Relaxed structures: Fm-3m ScS(100) on Pm-3m YZn(110)

4 cells of ScS(100) on 3 of YZn(110), with [001] along [1-10]; the film is strained by +2.4% and −3.5% in the plane and +0.4% along its normal. The learned potential PET-MAD placed the film on the substrate, for up to three pairs of terminations. DFT then relaxed up to 6 Å on each side of the interface, with the rest of the substrate held and the rest of the film rigid, and the same atoms of each slab alone.

The interface (20 S, 20 Sc, 15 Y and 15 Zn atoms), relaxed in r2SCAN+rVV10:
70
Lattice="0 5.0246 0 -10.6588 0 0 0 0 38.4" pbc="T T F"
Y -7.109 5.019 7.635
Y -3.556 5.019 7.635
Y -0.003 5.019 7.635
Zn -8.884 2.506 7.689
Zn -5.332 2.506 7.689
Zn -1.779 2.506 7.689
Y -10.655 2.509 10.13
Y -7.102 2.509 10.13
Y -3.549 2.509 10.13
Zn -8.879 5.024 10.08
Zn -5.326 5.024 10.08
Zn -1.773 5.024 10.08
Y -7.106 0 12.621
Y -3.553 0 12.621
Y 0 0 12.621
Zn -8.882 2.512 12.621
Zn -5.329 2.512 12.621
Zn -1.777 2.512 12.621
Y -7.108 2.494 15.075
Y -3.549 2.495 15.075
Y 0.001 2.574 15.124
Zn -5.329 4.982 15.121
Zn -8.876 0.045 15.154
Zn -1.782 0.045 15.152
Zn -8.802 2.416 17.538
Zn -1.857 2.417 17.54
Zn -5.33 2.53 17.48
Y -0.001 0.194 17.631
Y -7.061 4.911 17.649
Y -3.599 4.915 17.649
S -5.322 0.991 20.035
S -7.952 3.727 20.204
S -2.693 3.727 20.201
S -10.653 0.95 20.302
Sc -8.091 1.231 20.415
Sc -2.557 1.231 20.416
Sc -10.648 3.443 20.368
Sc -5.324 3.496 20.396
Sc -5.321 1.067 22.793
Sc -7.924 3.641 22.828
Sc -2.721 3.641 22.827
Sc -10.654 1.073 22.857
S -7.988 1.121 22.933
S -2.658 1.121 22.933
S -10.652 3.591 22.918
S -5.323 3.586 22.921
S -10.652 1.099 25.501
Sc -7.987 1.099 25.501
S -5.323 1.099 25.501
Sc -2.658 1.099 25.501
Sc -10.652 3.612 25.501
S -7.987 3.612 25.501
Sc -5.323 3.612 25.501
S -2.658 3.612 25.501
S -7.989 1.095 28.045
S -2.659 1.095 28.045
S -10.654 3.607 28.045
S -5.324 3.607 28.045
Sc -10.652 1.094 28.136
Sc -5.322 1.094 28.136
Sc -7.987 3.607 28.136
Sc -2.658 3.607 28.136
Sc -7.989 1.096 30.507
Sc -2.66 1.096 30.507
Sc -10.654 3.609 30.507
Sc -5.325 3.609 30.507
S -10.654 1.096 30.833
S -5.324 1.096 30.833
S -7.989 3.608 30.833
S -2.659 3.608 30.833

The strained slab of Fm-3m ScS(100) alone (20 S and 20 Sc atoms), relaxed in r2SCAN+rVV10:
40
Lattice="0 5.0246 0 -10.6588 0 0 0 0 24" pbc="T T F"
S -10.653 1.091 6.663
S -5.324 1.091 6.664
S -7.989 3.603 6.664
S -2.66 3.604 6.664
Sc -7.989 1.091 6.991
Sc -2.659 1.09 6.991
Sc -10.655 3.604 6.991
Sc -5.325 3.604 6.991
Sc -10.654 1.089 9.353
Sc -5.324 1.089 9.354
Sc -7.986 3.601 9.354
Sc -2.656 3.602 9.355
S -7.99 1.089 9.456
S -2.661 1.089 9.456
S -10.653 3.601 9.456
S -5.324 3.602 9.456
S -10.652 1.095 12.005
Sc -7.987 1.095 12.005
S -5.323 1.095 12.005
Sc -2.658 1.095 12.005
Sc -10.652 3.607 12.005
S -7.987 3.607 12.005
Sc -5.323 3.607 12.005
S -2.658 3.607 12.005
S -7.989 1.09 14.549
S -2.659 1.09 14.549
S -10.653 3.603 14.549
S -5.324 3.603 14.549
Sc -10.652 1.09 14.639
Sc -5.322 1.09 14.639
Sc -7.987 3.602 14.639
Sc -2.657 3.602 14.639
Sc -7.989 1.092 17.01
Sc -2.66 1.092 17.01
Sc -10.654 3.604 17.01
Sc -5.325 3.604 17.01
S -10.653 1.091 17.337
S -5.324 1.091 17.337
S -7.989 3.604 17.337
S -2.659 3.604 17.337
